Relaxed structures: V6Mo

Films of V6Mo with (100) faces were cut to different thicknesses. Each has the bulk's composition, and bare surfaces. Indices refer to the conventional cell of the ordered crystal (C2/m). On the cubic axes of the simpler crystal in which V and Mo aren't told apart, (100) is of the type {332}. The in-plane lattice was held at the bulk's, and all atoms relaxed.

V6Mo (C2/m), relaxed in PBEsol:
{"group": "C2/m", "cell": {"a": 8.937, "b": 4.206, "c": 4.969, "beta": 96.18}, "sites": [["Mo", "2a", 0, 0, 0], ["V", "4i", 0.0716, 0.5, 0.2899], ["V", "4i", 0.144, 0, 0.578], ["V", "4i", 0.2187, 0.5, 0.8539]]}

V6Mo (C2/m), relaxed in r2SCAN+SOC:
{"group": "C2/m", "cell": {"a": 8.987, "b": 4.238, "c": 5.022, "beta": 96.45}, "sites": [["Mo", "2a", 0, 0, 0], ["V", "4i", 0.0717, 0.5, 0.2896], ["V", "4i", 0.1437, 0, 0.5791], ["V", "4i", 0.22, 0.5, 0.8536]]}

The (100) surface of V6Mo (C2/m), 4.4 Å film, relaxed in r2SCAN:
7
Lattice="4.2354 0 0 0 5.0234 0 0 0 16.8803" pbc="T T F"
V 0 0.471 6.79
V 2.118 1.894 7.323
V 0 3.184 7.902
Mo 2.118 4.551 8.44
V 0 0.896 8.979
V 2.118 2.186 9.558
V 0 3.609 10.09

The (100) surface of V6Mo (C2/m), 4.4 Å film, relaxed in PBEsol:
7
Lattice="4.2057 0 0 0 4.9686 0 0 0 16.8803" pbc="T T F"
V 0 0.463 6.79
V 2.103 1.864 7.321
V 0 3.146 7.896
Mo 2.103 4.502 8.44
V 0 0.889 8.984
V 2.103 2.172 9.56
V 0 3.572 10.091

The (100) surface of V6Mo (C2/m), 4.4 Å film, relaxed in r2SCAN+SOC:
7
Lattice="4.238 0 0 0 5.0222 0 0 0 16.8803" pbc="T T F"
V 0 0.471 6.79
V 2.119 1.894 7.323
V 0 3.183 7.903
Mo 2.119 4.55 8.44
V 0 0.896 8.978
V 2.119 2.185 9.558
V 0 3.608 10.09

The (100) surface of V6Mo (C2/m), 8.9 Å film, relaxed in r2SCAN:
14
Lattice="4.2354 0 0 0 5.0234 0 0 0 21.3184" pbc="T T F"
V 0 0.532 6.854
V 2.118 1.971 7.246
V 0 3.145 7.907
Mo 2.118 4.614 8.368
V 0 0.933 9.096
V 2.118 2.287 9.749
V 0 3.642 10.353
V 2.118 4.989 10.965
V 0 1.321 11.569
V 2.118 2.674 12.222
Mo 0 4.018 12.95
V 2.118 0.462 13.411
V 0 1.637 14.072
V 2.118 3.076 14.465

The (100) surface of V6Mo (C2/m), 8.9 Å film, relaxed in PBEsol:
14
Lattice="4.2057 0 0 0 4.9686 0 0 0 21.3184" pbc="T T F"
V 0 0.523 6.855
V 2.103 1.923 7.262
V 0 3.11 7.911
Mo 2.103 4.565 8.383
V 0 0.919 9.109
V 2.103 2.256 9.749
V 0 3.605 10.347
V 2.103 4.932 10.972
V 0 1.312 11.569
V 2.103 2.649 12.209
Mo 0 3.972 12.935
V 2.103 0.458 13.408
V 0 1.645 14.056
V 2.103 3.045 14.463

The (100) surface of V6Mo (C2/m), 8.9 Å film, relaxed in r2SCAN+SOC:
14
Lattice="4.238 0 0 0 5.0222 0 0 0 21.3184" pbc="T T F"
V 0 0.529 6.853
V 2.119 1.968 7.247
V 0 3.143 7.908
Mo 2.119 4.612 8.368
V 0 0.932 9.096
V 2.119 2.286 9.748
V 0 3.642 10.353
V 2.119 4.988 10.965
V 0 1.321 11.57
V 2.119 2.675 12.223
Mo 0 4.017 12.95
V 2.119 0.464 13.411
V 0 1.639 14.071
V 2.119 3.078 14.465

The (100) surface of V6Mo (C2/m), 13.3 Å film, relaxed in r2SCAN:
21
Lattice="4.2354 0 0 0 5.0234 0 0 0 25.7565" pbc="T T F"
V 0 0.551 6.851
V 2.118 1.994 7.23
V 0 3.155 7.874
Mo 2.118 4.634 8.346
V 0 0.958 9.091
V 2.118 2.328 9.724
V 0 3.663 10.352
V 2.118 0.007 10.948
V 0 1.335 11.559
V 2.118 2.705 12.259
Mo 0 4.08 12.878
V 2.118 0.431 13.498
V 0 1.801 14.198
V 2.118 3.129 14.809
V 0 4.496 15.404
V 2.118 0.808 16.032
V 0 2.178 16.666
Mo 2.118 3.526 17.41
V 0 5.005 17.882
V 2.118 1.142 18.526
V 0 2.584 18.905

The (100) surface of V6Mo (C2/m), 13.3 Å film, relaxed in PBEsol:
21
Lattice="4.2057 0 0 0 4.9686 0 0 0 25.7565" pbc="T T F"
V 0 0.521 6.862
V 2.103 1.924 7.254
V 0 3.102 7.886
Mo 2.103 4.561 8.373
V 0 0.927 9.112
V 2.103 2.281 9.735
V 0 3.612 10.357
V 2.103 4.966 10.963
V 0 1.32 11.568
V 2.103 2.672 12.255
Mo 0 4.035 12.878
V 2.103 0.429 13.501
V 0 1.782 14.188
V 2.103 3.104 14.793
V 0 4.458 15.4
V 2.103 0.82 16.022
V 0 2.174 16.645
Mo 2.103 3.509 17.384
V 0 4.968 17.871
V 2.103 1.178 18.503
V 0 2.581 18.894

The (100) surface of V6Mo (C2/m), 13.3 Å film, relaxed in r2SCAN+SOC:
21
Lattice="4.238 0 0 0 5.0222 0 0 0 25.7565" pbc="T T F"
V 0 0.55 6.852
V 2.119 1.99 7.233
V 0 3.151 7.876
Mo 2.119 4.631 8.347
V 0 0.956 9.092
V 2.119 2.326 9.725
V 0 3.662 10.353
V 2.119 0.006 10.949
V 0 1.335 11.56
V 2.119 2.704 12.258
Mo 0 4.079 12.878
V 2.119 0.431 13.499
V 0 1.8 14.196
V 2.119 3.129 14.807
V 0 4.496 15.403
V 2.119 0.809 16.031
V 0 2.18 16.665
Mo 2.119 3.527 17.409
V 0 5.006 17.881
V 2.119 1.145 18.523
V 0 2.585 18.904

The (100) surface of V6Mo (C2/m), 17.8 Å film, relaxed in r2SCAN:
28
Lattice="4.2354 0 0 0 5.0234 0 0 0 30.1946" pbc="T T F"
V 0 0.55 6.846
V 2.118 1.981 7.234
V 0 3.143 7.859
Mo 2.118 4.619 8.341
V 0 0.95 9.084
V 2.118 2.323 9.713
V 0 3.66 10.352
V 2.118 0.013 10.935
V 0 1.345 11.56
V 2.118 2.715 12.222
Mo 0 4.091 12.861
V 2.118 0.46 13.488
V 0 1.837 14.168
V 2.118 3.14 14.823
V 0 4.547 15.371
V 2.118 0.827 16.027
V 0 2.204 16.707
Mo 2.118 3.596 17.333
V 0 4.972 17.973
V 2.118 1.319 18.635
V 0 2.651 19.26
V 2.118 4.028 19.842
V 0 0.341 20.482
V 2.118 1.714 21.11
Mo 0 3.069 21.853
V 2.118 4.545 22.336
V 0 0.683 22.96
V 2.118 2.113 23.348

The (100) surface of V6Mo (C2/m), 17.8 Å film, relaxed in PBEsol:
28
Lattice="4.2057 0 0 0 4.9686 0 0 0 30.1946" pbc="T T F"
V 0 0.506 6.865
V 2.103 1.902 7.267
V 0 3.078 7.883
Mo 2.103 4.537 8.375
V 0 0.906 9.117
V 2.103 2.262 9.736
V 0 3.593 10.364
V 2.103 4.957 10.964
V 0 1.314 11.579
V 2.103 2.669 12.235
Mo 0 4.033 12.873
V 2.103 0.445 13.499
V 0 1.804 14.171
V 2.103 3.108 14.814
V 0 4.496 15.381
V 2.103 0.831 16.024
V 0 2.19 16.696
Mo 2.103 3.571 17.322
V 0 4.935 17.959
V 2.103 1.321 18.615
V 0 2.646 19.231
V 2.103 4.01 19.83
V 0 0.373 20.459
V 2.103 1.729 21.078
Mo 0 3.067 21.819
V 2.103 4.525 22.312
V 0 0.733 22.928
V 2.103 2.129 23.33

The (100) surface of V6Mo (C2/m), 17.8 Å film, relaxed in r2SCAN+SOC:
28
Lattice="4.238 0 0 0 5.0222 0 0 0 30.1946" pbc="T T F"
V 0 0.552 6.844
V 2.119 1.983 7.235
V 0 3.144 7.86
Mo 2.119 4.621 8.341
V 0 0.952 9.085
V 2.119 2.325 9.712
V 0 3.662 10.353
V 2.119 0.015 10.937
V 0 1.347 11.56
V 2.119 2.716 12.223
Mo 0 4.091 12.862
V 2.119 0.459 13.489
V 0 1.837 14.168
V 2.119 3.14 14.823
V 0 4.545 15.372
V 2.119 0.827 16.027
V 0 2.204 16.705
Mo 2.119 3.595 17.333
V 0 4.97 17.972
V 2.119 1.317 18.634
V 0 2.648 19.258
V 2.119 4.024 19.842
V 0 0.339 20.482
V 2.119 1.711 21.11
Mo 0 3.064 21.854
V 2.119 4.541 22.335
V 0 0.68 22.96
V 2.119 2.111 23.35
